Relaxed surfaces of Y4TeS3 (P63/mmc)

Miller indices refer to the conventional cell with roughly a = 4.0 Å, c = 26.9 Å. A slab's termination, or an adsorbate's site, needn't be the most stable one. Unless it was free, the lattice is the bulk crystal's, which may come from another functional.

A (10-16) slab with OH added as an adsorbate (1 H, 1 O, 36 S, 12 Te and 48 Y atoms), relaxed in RPBE with the first 60 atoms held:
98
Lattice="8.0194 0 0 0 34.205 0 0 0 23.3637" pbc="T T F"
S 2.005 22.809 6.448
S 6.015 22.809 6.448
S 0 31.338 7.232
S 4.01 31.338 7.232
Te 0 18.824 7.576
Te 4.01 18.824 7.576
Y 2.005 25.261 7.558
Y 6.015 25.261 7.558
S 0 14.653 7.893
S 4.01 14.653 7.893
S 0 6.89 8.048
S 4.01 6.89 8.048
S 0 10.785 8.004
S 4.01 10.785 8.004
Y 0 22.025 8.027
Y 4.01 22.025 8.027
Y 2.005 16.624 8.168
Y 6.015 16.624 8.168
S 2.005 27.886 8.205
S 6.015 27.886 8.205
Y 0 33.723 8.208
Y 4.01 33.723 8.208
Te 0 2.58 8.306
Te 4.01 2.58 8.306
Y 2.005 12.738 8.303
Y 6.015 12.738 8.303
Y 2.005 5.04 8.423
Y 6.015 5.04 8.423
Y 2.005 8.803 8.38
Y 6.015 8.803 8.38
Y 2.005 30.6 8.956
Y 6.015 30.6 8.956
S 0 24.641 9.154
S 4.01 24.641 9.154
S 2.005 33.193 9.883
S 6.015 33.193 9.883
Y 0 27.234 10.081
Y 4.01 27.234 10.081
Te 2.005 21.071 10.437
Te 6.015 21.071 10.437
Y 2.005 1.593 10.802
Y 6.015 1.593 10.802
Y 0 14.908 10.792
Y 4.01 14.908 10.792
S 2.005 16.796 10.801
S 6.015 16.796 10.801
Y 0 18.695 10.802
Y 4.01 18.695 10.802
S 2.005 12.872 10.896
S 6.015 12.872 10.896
S 0 29.975 10.896
S 4.01 29.975 10.896
Y 0 7.049 10.989
Y 4.01 7.049 10.989
S 2.005 8.949 10.99
S 6.015 8.949 10.99
Y 0 10.837 10.999
Y 4.01 10.837 10.999
Y 2.005 24.152 10.989
Y 6.015 24.152 10.989
Te 2.005 4.652 11.397
Te 6.015 4.653 11.397
Y 4.012 32.671 11.794
Y 8.018 32.671 11.794
S 2.005 26.755 11.926
S 6.015 26.707 11.984
S 4.011 1.088 12.571
S 8.018 1.088 12.571
Y 2.005 29.47 12.705
Y 6.015 29.354 12.828
Y 2.005 16.964 13.411
Y 6.015 16.962 13.409
Y 2.005 20.774 13.356
Y 6.015 20.759 13.352
Te 4.015 23.246 13.408
Te 8.014 23.246 13.408
Y 2.005 12.999 13.489
Y 6.015 13 13.489
Y 0 3.639 13.579
Y 4.009 3.639 13.579
Y 2.005 9.086 13.626
Y 6.015 9.086 13.626
S 0.002 18.895 13.735
S 4.008 18.895 13.735
S 2.005 32.042 13.661
S 6.015 32.024 13.65
S 0 14.968 13.788
S 4.009 14.968 13.788
Y 0.12 26.368 13.831
Y 3.89 26.368 13.831
S 0 11.074 13.897
S 4.01 11.074 13.897
Te 0 6.864 14.222
Te 4.01 6.864 14.222
Y 2.005 0.509 14.257
Y 6.015 0.493 14.256
O 2.005 26.494 15.129
H 2.005 26.856 16.03

A (0001) slab (12 S, 4 Te and 16 Y atoms), relaxed in r2SCAN:
32
Lattice="3.978 0 0 0 6.8901 0 0 0 42.1323" pbc="T T F"
Te 1.989 5.671 7.705
Y 0 6.871 9.607
Y 1.989 3.463 9.705
S 1.989 1.127 11.201
S 0 4.625 11.223
Y 0 2.279 12.713
Y 1.989 5.773 12.755
S 1.989 3.444 14.346
S 0 0.013 14.375
Y 1.989 1.164 16.005
Y 0 4.585 15.997
S 0 2.302 17.499
S 1.989 5.746 17.489
Y 0 0.01 18.987
Y 1.989 3.448 18.985
Te 1.989 1.154 21.068
Te 0 4.599 21.064
Y 0 0.003 23.147
Y 1.989 3.455 23.145
S 0 2.301 24.643
S 1.989 5.747 24.633
Y 1.989 1.14 26.136
Y 0 4.609 26.127
S 1.989 3.458 27.758
S 0 6.889 27.787
Y 0 2.328 29.377
Y 1.989 5.724 29.419
S 1.989 1.18 30.909
S 0 4.572 30.931
Y 0 0.018 32.427
Y 1.989 3.426 32.525
Te 0 2.226 34.427

A (10-12) slab (24 S, 8 Te and 32 Y atoms), relaxed in r2SCAN:
64
Lattice="3.978 0 0 0 27.7028 0 0 0 30.8716" pbc="T T F"
Te 0 18.728 7.512
Y 1.989 16.663 8.592
S 0 14.843 9.075
Y 1.989 20.474 9.196
Y 0 23.548 9.151
S 0 0.601 10.02
Y 1.989 13.257 10.124
S 1.989 24.914 10.444
S 0 11.327 10.499
S 0 21.531 10.864
Te 1.989 18.061 11.19
Y 1.989 1.662 11.347
Y 1.989 9.593 11.377
S 0 7.742 11.585
Y 0 15.768 11.781
Y 0 26.273 11.836
Y 1.989 22.814 12.264
Y 1.989 6.116 12.493
S 1.989 14.117 12.639
Te 0 3.713 12.706
Y 0 19.711 12.853
Y 0 12.341 13.192
S 1.989 27.532 13.26
S 0 24.166 13.771
S 1.989 10.494 13.891
Y 0 8.547 14.308
S 1.989 20.892 14.278
Te 0 17.172 14.609
Y 0 1.085 14.664
S 1.989 6.827 15.064
Y 1.989 14.91 15.237
Y 1.989 25.603 15.173
Y 0 5.081 15.635
Y 0 22.091 15.698
S 0 13.164 15.808
Y 1.989 18.907 16.208
Te 1.989 2.819 16.263
Y 1.989 11.444 16.564
S 0 26.802 16.594
S 0 9.498 16.981
S 1.989 23.528 17.101
S 0 20.162 17.612
Y 1.989 7.65 17.679
Y 1.989 0.28 18.019
S 0 5.874 18.233
Te 1.989 16.279 18.166
Y 0 13.875 18.379
Y 0 24.88 18.607
Y 1.989 21.421 19.035
Y 1.989 4.223 19.091
S 1.989 12.249 19.287
Y 0 10.398 19.494
Y 0 18.33 19.525
Te 0 1.931 19.681
S 1.989 26.164 20.007
S 1.989 8.665 20.372
S 0 22.78 20.428
Y 0 6.735 20.747
S 1.989 19.39 20.851
Y 1.989 24.146 21.72
Y 0 27.22 21.676
S 1.989 5.148 21.797
Y 0 3.329 22.28
Te 1.989 1.263 23.36

A (10-15) slab (24 S, 8 Te and 32 Y atoms), relaxed in r2SCAN with the first 28 atoms held:
64
Lattice="3.978 0 0 1.989 31.8854 0 0 0 26.496" pbc="T T F"
Y 3.978 11.46 11.198
Y 3.978 19.946 11.187
S 1.989 9.586 11.36
Te 1.989 13.833 11.357
Y 3.978 7.721 11.526
S 1.989 5.707 11.598
Y 3.978 3.693 11.67
S 1.989 1.827 11.837
Te 3.978 29.466 11.84
Y 1.989 23.353 12.01
Y 1.989 31.839 11.999
S 3.978 17.46 12.32
Y 3.978 26.472 12.647
S 1.989 20.719 13.048
Y 3.978 14.966 13.448
S 3.978 23.978 13.776
Y 1.989 9.599 14.097
Y 1.989 18.085 14.086
S 3.978 7.725 14.259
Te 3.978 11.972 14.256
Y 1.989 5.86 14.426
S 3.978 3.846 14.497
Y 1.989 1.832 14.569
Te 1.989 27.605 14.739
S 1.989 31.851 14.736
Y 3.978 21.492 14.909
Y 3.978 29.978 14.898
S 1.989 15.599 15.219
Y 3.978 18.83 7.706
S 3.978 27.566 8.091
Te 3.978 15.737 8.191
S 3.978 11.425 8.3
Y 1.989 21.785 8.443
Y 1.989 13.294 8.474
S 3.978 7.545 8.616
Y 1.989 9.574 8.747
S 3.978 3.727 8.808
Te 1.989 31.495 8.819
Y 1.989 5.6 8.992
Y 1.989 1.839 9.184
Y 3.978 25.124 9.158
S 1.989 19.264 9.475
Y 1.989 28.449 9.567
S 3.978 22.535 10.24
Y 1.989 16.76 10.496
S 1.989 25.894 10.864
Y 1.989 24.686 15.642
S 3.978 18.882 15.89
Y 1.989 12.959 16.494
S 1.989 22.188 16.61
Y 3.978 7.707 16.911
Y 3.978 3.955 17.104
Y 3.978 16.336 17.189
S 1.989 5.824 17.288
Te 1.989 9.932 17.271
Y 1.989 31.879 17.347
S 1.989 2.014 17.48
Y 1.989 28.171 17.62
Y 1.989 19.697 17.719
S 3.978 30.033 17.794
Te 3.978 25.743 17.921
S 3.978 13.774 17.958
Y 3.978 22.69 18.351
S 1.989 17.258 18.689

A (10-11) slab (18 S, 6 Te and 24 Y atoms), relaxed in r2SCAN with the first 27 atoms held:
48
Lattice="3.978 0 0 1.989 27.0526 0 0 0 29.5374" pbc="T T F"
Y 3.978 17.017 11.941
S 3.978 1.94 12.321
Y 1.989 10.641 12.28
Y 3.978 21.149 12.471
S 1.989 15.394 12.89
S 3.978 25.736 13.06
S 3.978 9.027 13.23
Y 1.989 3.272 13.649
Y 3.978 13.779 13.841
S 1.989 22.48 13.8
Y 1.989 7.403 14.18
Y 3.978 0.18 14.41
Te 3.978 18.791 14.484
S 1.989 11.991 14.769
Te 3.978 5.191 15.053
Y 3.978 23.802 15.127
Y 1.989 16.579 15.358
S 1.989 1.502 15.738
Y 3.978 10.202 15.697
Y 1.989 20.71 15.888
S 3.978 14.955 16.307
S 1.989 25.298 16.477
S 1.989 8.588 16.647
Y 3.978 2.833 17.066
S 3.978 22.041 17.217
Y 1.989 13.341 17.258
Y 3.978 6.964 17.597
Te 3.978 19.671 7.558
Y 1.989 17.582 8.74
Y 1.989 21.395 9.215
S 3.978 15.752 9.359
S 3.978 23.009 10.285
Y 1.989 14.225 10.555
S 3.978 12.308 11.212
Te 1.989 19.214 11.183
Y 1.989 24.191 11.832
Y 3.978 26.806 17.885
S 3.978 11.682 18.328
Y 1.989 23.537 18.386
Te 1.989 4.728 18.455
Y 1.989 9.771 18.967
S 3.978 1.192 19.16
S 3.978 24.758 19.911
S 3.978 8.252 20.17
Y 1.989 2.493 20.659
Y 1.989 6.437 20.835
Y 1.989 26.381 20.981
Te 3.978 4.457 22.109

A (10-15) slab (24 S, 8 Te and 32 Y atoms), relaxed in r2SCAN with the first 27 atoms held:
64
Lattice="3.978 0 0 1.989 31.8854 0 0 0 27.2237" pbc="T T F"
S 1.989 9.586 11.36
Te 1.989 13.833 11.357
Y 3.978 7.721 11.526
S 1.989 5.707 11.598
Y 3.978 3.693 11.67
S 1.989 1.827 11.837
Te 3.978 29.466 11.84
Y 1.989 23.353 12.01
Y 1.989 31.839 11.999
S 3.978 17.46 12.32
Y 3.978 26.472 12.647
S 1.989 20.719 13.048
Y 3.978 14.966 13.448
S 3.978 23.978 13.776
Y 1.989 9.599 14.097
Y 1.989 18.085 14.086
S 3.978 7.725 14.259
Te 3.978 11.972 14.256
Y 1.989 5.86 14.426
S 3.978 3.846 14.497
Y 1.989 1.832 14.569
Te 1.989 27.605 14.739
S 1.989 31.851 14.736
Y 3.978 21.492 14.909
Y 3.978 29.978 14.898
S 1.989 15.599 15.219
Y 1.989 24.611 15.547
Y 3.978 18.852 7.727
Te 3.978 15.747 8.192
S 3.978 11.418 8.262
Y 1.989 21.795 8.443
Y 1.989 13.297 8.465
S 3.978 7.526 8.616
Y 1.989 9.564 8.737
S 3.978 3.691 8.808
Te 1.989 31.419 8.825
Y 1.989 5.574 8.992
Y 1.989 1.791 9.184
Y 3.978 25.163 9.18
S 1.989 19.276 9.485
Y 1.989 28.354 9.731
S 3.978 22.585 10.23
Y 1.989 16.768 10.512
S 1.989 25.849 10.905
Y 3.978 11.463 11.135
Y 3.978 19.978 11.191
S 3.978 18.881 15.968
Y 1.989 12.935 16.489
S 1.989 22.092 16.633
Y 3.978 7.706 16.91
Y 3.978 3.962 17.104
Y 3.978 16.296 17.185
Y 3.978 0.014 17.348
S 1.989 5.828 17.288
Te 1.989 9.925 17.273
S 1.989 2.027 17.481
Y 1.989 28.207 17.611
S 3.978 30.059 17.793
Te 3.978 25.821 17.875
S 3.978 13.731 17.953
Y 1.989 19.628 17.985
Y 3.978 22.825 18.211
S 1.989 17.11 18.709
S 3.978 20.586 19.506

A (10-18) slab (30 S, 10 Te and 40 Y atoms), relaxed in r2SCAN with the first 30 atoms held:
80
Lattice="3.978 0 0 0 38.4648 0 0 0 28.117" pbc="T T F"
Y 1.989 11.337 12.041
Y 0 25.791 12.071
S 0 13.192 12.3
Te 1.989 37.385 12.456
Y 1.989 15.054 12.566
S 0 23.113 12.613
Y 1.989 34.286 12.566
Y 0 1.196 13.148
Y 0 20.428 13.148
S 1.989 31.602 13.101
Te 0 17.329 13.257
S 1.989 3.057 13.414
Y 1.989 28.924 13.643
Y 0 4.913 13.673
S 1.989 6.89 14.059
S 1.989 26.123 14.059
Y 0 8.868 14.444
Y 1.989 23.322 14.474
S 1.989 10.724 14.703
Te 0 34.916 14.86
Y 0 12.585 14.969
S 1.989 20.644 15.016
Y 0 31.818 14.969
S 0 29.133 15.504
Y 1.989 17.96 15.551
Y 1.989 37.192 15.551
Te 1.989 14.861 15.661
S 0 0.589 15.817
Y 0 26.455 16.046
Y 1.989 2.444 16.076
Te 1.989 3.933 7.527
Y 1.989 0.687 7.877
S 1.989 36.466 8.276
Y 0 6.077 8.416
S 1.989 8.033 8.458
Y 1.989 33.763 9.049
Y 0 9.821 9.153
S 1.989 11.805 9.168
S 1.989 30.974 9.254
S 1.989 15.676 9.739
Y 0 13.751 9.759
Y 1.989 28.327 9.985
Te 0 1.371 10.055
Y 0 36.697 10.132
S 1.989 25.593 10.177
Y 0 17.46 10.328
Y 1.989 3.685 10.625
Te 1.989 19.9 10.617
S 0 34.043 10.746
Y 1.989 22.98 10.885
S 0 5.517 11.025
Y 1.989 7.41 11.242
Y 0 31.351 11.163
S 0 9.35 11.748
S 0 28.58 11.72
S 0 4.431 16.369
S 0 23.666 16.397
Y 1.989 6.371 16.875
Y 0 20.895 16.954
S 0 8.264 17.092
Y 1.989 29.265 17.232
S 0 18.203 17.371
Y 1.989 10.096 17.492
Te 1.989 32.346 17.5
Y 0 34.786 17.789
S 1.989 26.653 17.94
Y 0 15.548 17.985
Te 0 12.41 18.062
Y 1.989 23.919 18.132
Y 0 0.03 18.358
S 1.989 36.57 18.378
S 1.989 1.976 18.949
S 1.989 21.271 18.863
Y 0 3.96 18.964
Y 1.989 18.483 19.068
S 1.989 5.748 19.66
Y 0 7.704 19.701
S 1.989 15.78 19.841
Y 1.989 13.094 20.24
Te 1.989 9.848 20.59

A (10-14) slab (24 S, 8 Te and 32 Y atoms), relaxed in r2SCAN with the first 24 atoms held:
64
Lattice="3.978 0 0 0 30.164 0 0 0 27.6281" pbc="T T F"
Te 1.989 15.278 11.806
Y 0 12.901 11.876
Y 0 27.983 11.876
S 1.989 11.052 12.217
S 0 18.981 12.417
Y 0 9.21 12.563
S 1.989 7.213 12.828
S 1.989 22.295 12.828
Y 0 5.215 13.093
S 0 25.609 13.239
S 1.989 3.374 13.438
Y 0 1.524 13.779
Y 0 16.606 13.779
Te 1.989 29.311 13.849
Y 1.989 19.773 14.114
Y 0 23.243 14.606
Y 1.989 11.327 14.941
Te 0 13.705 14.871
Y 1.989 26.409 14.941
S 0 9.478 15.282
S 1.989 17.407 15.481
Y 1.989 7.637 15.627
S 0 5.639 15.892
S 0 20.721 15.892
Y 0 19.89 7.707
Y 1.989 22.873 8.12
Te 0 16.862 8.471
Y 0 26.277 8.558
Y 1.989 29.261 8.782
S 0 12.584 8.997
Y 1.989 14.465 8.989
S 1.989 20.493 9.417
Y 1.989 10.786 9.62
S 0 8.751 9.688
S 0 23.819 9.833
S 0 4.968 10.233
Y 1.989 6.839 10.242
S 1.989 27.093 10.252
Te 0 0.786 10.537
Y 1.989 18.108 10.684
Y 1.989 3.176 10.799
Y 0 21.354 11.053
Y 1.989 24.753 11.531
Y 1.989 3.669 16.162
S 0 1.825 16.426
S 1.989 24.078 16.403
Y 1.989 0.006 16.841
Te 0 27.789 16.855
Y 1.989 14.867 17.003
Y 0 18.264 17.376
Y 1.989 21.639 17.847
Y 0 9.713 17.923
Te 1.989 11.955 18.071
Y 0 24.973 18.206
S 0 15.789 18.385
Y 0 6.014 18.481
S 1.989 7.885 18.478
S 1.989 19.201 18.807
Y 0 2.126 19.034
S 1.989 4.125 19.026
S 0 22.606 19.285
S 1.989 0.321 19.682
Y 0 28.579 19.703
Te 1.989 26.316 20.232
